Relaxed structures from a DFT study of one Pt atom on free-standing monolayer InSe with one Se vacancy in the upper face

They can include metastable forms and reference structures, such as a clean host or a free molecule. Learned potentials proposed many of the starting structures, and made any amorphous part.

A slab (In32PtSe31), relaxed in r2SCAN+rVV10:
64
Lattice="16.0297 0 0 -8.0149 13.8821 0 0 0 19" pbc="T T F"
Se 0.001 0.002 6.649
Se -1.998 3.482 6.745
Se 1.997 3.488 6.721
Se 6.007 3.47 6.741
Se 0 6.959 6.748
Se -5.999 10.412 6.744
Se -1.99 10.405 6.748
Se 1.994 10.407 6.715
Se -3.997 13.87 6.721
Se 12.069 0.006 6.778
Se 10.025 3.477 6.766
Se 4.004 6.947 6.776
Se 8.022 6.946 6.766
Se 12.016 6.939 6.793
Se 6.038 10.451 6.779
Se 0.002 13.878 6.775
In 1.987 1.149 7.975
In 5.989 1.158 8.024
In 10.043 1.152 8.002
In 14.106 1.172 8.042
In 0.005 4.641 8.015
In 3.997 4.61 8.024
In 8.003 4.622 8.03
In -1.999 8.102 8.042
In 1.994 8.114 8.032
In 6.018 8.124 8.003
In -3.994 11.568 8.015
In 0.007 11.554 8.032
In 3.986 11.558 7.989
In 8.067 11.632 8.041
In 12.041 4.615 8.052
In 10.016 8.122 8.052
In 1.708 0.988 10.783
In 10.044 1.141 10.778
In 14.362 1.1 10.844
In 5.933 1.153 10.81
In 0.004 4.643 10.801
In 3.964 4.565 10.81
In 7.993 4.616 10.815
In 12.04 4.578 10.838
In -2.01 8.095 10.829
In 1.991 8.1 10.824
In 6.009 8.131 10.779
In 9.984 8.14 10.839
In 3.878 11.497 10.783
In -3.993 11.566 10.801
In -0.005 11.559 10.824
In 8.132 11.887 10.843
Se 3.873 0.01 12.034
Se 1.944 3.351 12.034
Pt 5.851 12.633 11.99
Se 7.995 0.011 12.051
Se -1.943 3.429 12.091
Se 5.986 3.458 12.095
Se 9.999 3.451 12.078
Se 0.001 6.942 12.106
Se 4.006 6.921 12.051
Se 7.987 6.937 12.078
Se 12.003 6.931 12.078
Se -2.004 10.414 12.105
Se -6.017 10.487 12.09
Se 1.978 10.398 12.167
Se 12.017 0.266 12.349
Se 6.24 10.276 12.351

A slab (In32PtSe31), relaxed in r2SCAN+rVV10:
64
Lattice="16.0297 0 0 -8.0149 13.8821 0 0 0 19" pbc="T T F"
Se -0.002 0 6.781
Se 8.013 0.004 6.886
Se -2.008 3.483 6.857
Se 2.002 3.483 6.855
Se 6.009 3.471 6.881
Se 10.016 3.471 6.88
Se -0.002 6.944 6.87
Se 4.009 6.94 6.887
Se 8.014 6.941 6.881
Se 12.019 6.941 6.887
Se -6.004 10.405 6.856
Se -2.004 10.41 6.872
Se 1.999 10.41 6.868
Se 5.999 10.405 6.856
Se -3.997 13.877 6.854
Se 3.994 13.877 6.855
In 1.988 1.148 8.088
In 14.039 1.148 8.09
In -0.003 4.628 8.142
In 1.999 8.1 8.149
In -4.009 11.568 8.141
In -0.001 11.566 8.148
In 4.003 11.568 8.142
In 8.013 11.586 8.091
In 6.003 1.157 8.155
In 10.024 1.157 8.154
In 4 4.622 8.156
In 8.012 4.627 8.156
In 12.022 4.623 8.156
In -2.002 8.099 8.152
In 6.013 8.103 8.156
In 10.015 8.103 8.156
In 1.922 1.11 10.875
In 14.106 1.11 10.877
In 5.991 1.156 10.943
In 10.037 1.156 10.941
In -0.001 4.624 10.93
In 3.995 4.611 10.943
In 8.013 4.627 10.943
In 12.03 4.612 10.944
In -2.002 8.1 10.938
In 1.999 8.101 10.935
In 6.019 8.116 10.943
In 10.009 8.116 10.944
In -4.015 11.572 10.928
In -0.002 11.565 10.934
In 4.008 11.57 10.929
In 8.013 11.666 10.879
Pt 0 0.004 12.219
Se 3.958 0.005 12.194
Se 8.014 0.002 12.202
Se 12.068 0.004 12.193
Se 1.982 3.427 12.193
Se 14.043 3.428 12.192
Se 6.006 3.469 12.219
Se 10.019 3.469 12.219
Se -0.001 6.935 12.211
Se 4.007 6.941 12.202
Se 8.013 6.944 12.218
Se 12.019 6.94 12.205
Se -2.011 10.416 12.209
Se 2.006 10.415 12.211
Se 6.036 10.451 12.192
Se 9.989 10.451 12.194

A slab (In32PtSe31), relaxed in r2SCAN+rVV10:
64
Lattice="16.0297 0 0 -8.0149 13.8821 0 0 0 19" pbc="T T F"
Se 16.028 0 6.32
Se -1.998 3.46 7.311
Se 1.994 3.46 7.312
Se 6.013 3.473 7.318
Se 10.013 3.473 7.317
Se -0.002 6.94 7.322
Se 8.014 6.936 7.318
Se -6.018 10.423 7.31
Se -2.007 10.411 7.321
Se 2.004 10.413 7.32
Se 6.014 10.423 7.31
Se -4.021 13.88 7.31
Se 4.019 13.88 7.309
Se 8.013 0.011 7.355
Se 4.015 6.936 7.357
Se 12.013 6.937 7.357
In 1.678 0.967 8.201
In 14.35 0.968 8.202
In 8.013 11.944 8.201
In 5.978 1.166 8.597
In 10.05 1.165 8.595
In -0.003 4.612 8.581
In 3.996 4.595 8.597
In 8.012 4.627 8.599
In 12.028 4.596 8.597
In -1.998 8.102 8.6
In 1.995 8.102 8.596
In 6.034 8.121 8.596
In 9.993 8.121 8.597
In -4.022 11.575 8.579
In -0.001 11.561 8.595
In 4.019 11.576 8.581
Pt 16.028 -0.001 10.092
In 6.004 1.177 11.379
In 10.023 1.177 11.378
In -0.002 4.62 11.362
In 4.021 4.613 11.38
In 8.013 4.627 11.389
In 12.006 4.612 11.379
In -1.998 8.105 11.385
In 1.993 8.104 11.38
In 6.03 8.094 11.38
In 9.996 8.094 11.38
In -4.02 11.574 11.359
In -0.002 11.558 11.379
In 4.015 11.574 11.361
In 1.862 1.081 11.479
In 14.163 1.079 11.478
In 8.013 11.729 11.481
Se 3.975 0.012 12.64
Se 8.014 0.005 12.639
Se 12.05 0.013 12.641
Se 1.997 3.441 12.644
Se 14.028 3.44 12.642
Se 4.009 6.939 12.64
Se 12.015 6.939 12.641
Se 6.034 10.431 12.643
Se 9.992 10.431 12.643
Se 6.014 3.473 12.68
Se 10.012 3.473 12.679
Se -0.001 6.928 12.66
Se 8.013 6.936 12.679
Se -2.019 10.422 12.659
Se 2.014 10.42 12.659

A slab (In32PtSe31), relaxed in r2SCAN+rVV10:
64
Lattice="16.0297 0 0 -8.0149 13.8821 0 0 0 19" pbc="T T F"
Se 0.1 0.307 6.501
Se 5.693 10.143 6.591
Se 11.807 0.094 6.9
Se 0.008 6.92 7.022
Se -5.914 10.359 7.033
Se 1.959 10.428 7.032
Pt 6.646 12.318 6.988
Se 7.942 0.01 7.065
Se 2.021 3.441 7.082
Se 5.992 3.477 7.085
Se 9.957 3.524 7.071
Se 13.982 3.475 7.051
Se -3.997 6.926 7.103
Se 4.027 6.898 7.125
Se 8.035 6.964 7.107
Se -1.977 10.381 7.051
Se -4.017 13.837 7.1
In 14.047 0.989 8.008
In 4.085 11.621 8.132
In 1.905 1.079 8.281
In 9.918 1.21 8.328
In -0.009 4.606 8.29
In 11.997 4.602 8.347
In -1.964 8.076 8.339
In 1.999 8.115 8.293
In 6.019 8.184 8.314
In -0.001 11.573 8.329
In 5.966 1.167 8.359
In 3.992 4.595 8.388
In 7.97 4.658 8.376
In 10.053 8.09 8.383
In -3.942 11.516 8.363
In 8.384 11.493 8.637
In 14.018 1.13 10.84
In 4.064 11.595 10.933
In 1.708 0.882 11.098
In 5.965 1.169 11.141
In 9.986 1.189 11.112
In 0.006 4.604 11.069
In 11.998 4.607 11.127
In -1.958 8.075 11.129
In 2.011 8.097 11.075
In 6.071 8.231 11.112
In 0.025 11.57 11.108
In 3.972 4.556 11.165
In 7.974 4.65 11.164
In 10.017 8.165 11.174
In -3.963 11.514 11.155
In 8.182 12.073 11.41
Se 12.095 0.018 12.255
Se 1.912 3.274 12.319
Se 14.052 3.335 12.287
Se 4.046 6.964 12.323
Se 2.099 10.442 12.3
Se 6.109 10.617 12.312
Se -4.11 13.87 12.336
Se 8 0 12.396
Se 9.994 3.481 12.427
Se -3.986 6.932 12.394
Se 0.044 6.895 12.394
Se 8.004 6.99 12.413
Se -1.939 10.383 12.424
Se 5.991 3.461 12.462
Se -5.976 10.465 12.499

A slab (In32PtSe31), relaxed in r2SCAN+rVV10:
64
Lattice="16.0297 0 0 -8.0149 13.8821 0 0 0 19" pbc="T T F"
Se 0.182 0.097 6.573
Se 11.988 0.369 6.566
Se 6.32 10.186 6.563
Se -1.939 3.511 6.931
Se 0.01 6.955 6.949
Se -5.937 10.436 6.931
Se -1.98 10.402 6.95
Se 1.921 10.357 6.916
Se 4.072 0.015 6.957
Se 2.055 3.507 6.957
Se 6.045 3.482 6.982
Se 10.011 3.47 6.998
Se -3.998 6.938 6.976
Se 8.018 6.923 6.998
Se 4.016 6.961 7.027
Pt 5.535 12.442 6.987
Se 0.028 13.868 7.026
In 14.168 1.087 8.024
In 8.032 11.714 8.024
In 10.104 1.131 8.236
In 2.008 1.151 8.165
In 0.039 4.645 8.22
In 12.061 4.601 8.215
In -1.993 8.096 8.239
In 10.023 8.133 8.215
In 6.039 8.175 8.236
In -3.966 11.582 8.22
In 6.038 1.176 8.264
In 4.043 4.63 8.264
In 8.03 4.629 8.284
In 1.976 8.078 8.273
In -0.025 11.544 8.273
In 3.743 11.408 8.409
In 14.356 0.985 10.854
In 8.039 11.931 10.854
In 1.712 0.98 10.977
In 10.111 1.144 11.023
In 5.976 1.175 11.047
In 0.031 4.621 10.996
In 4.012 4.577 11.047
In 12.075 4.578 10.999
In -1.993 8.096 11.029
In 6.054 8.174 11.022
In 10.01 8.156 10.999
In -3.991 11.587 10.995
In 8.027 4.627 11.064
In 1.988 8.102 11.067
In 0.001 11.541 11.068
In 3.953 11.529 11.18
Se 3.886 0.025 12.237
Se 12.222 0.034 12.215
Se 1.971 3.34 12.237
Se 14.108 3.304 12.18
Se 6.148 10.558 12.215
Se 9.922 10.555 12.179
Se 8.049 0.01 12.269
Se 10.062 3.454 12.298
Se -0.007 6.91 12.324
Se 12.015 6.929 12.26
Se 4.041 6.955 12.268
Se 8.029 6.976 12.297
Se -2.028 10.409 12.324
Se 6.024 3.471 12.356
Se 1.956 10.377 12.437
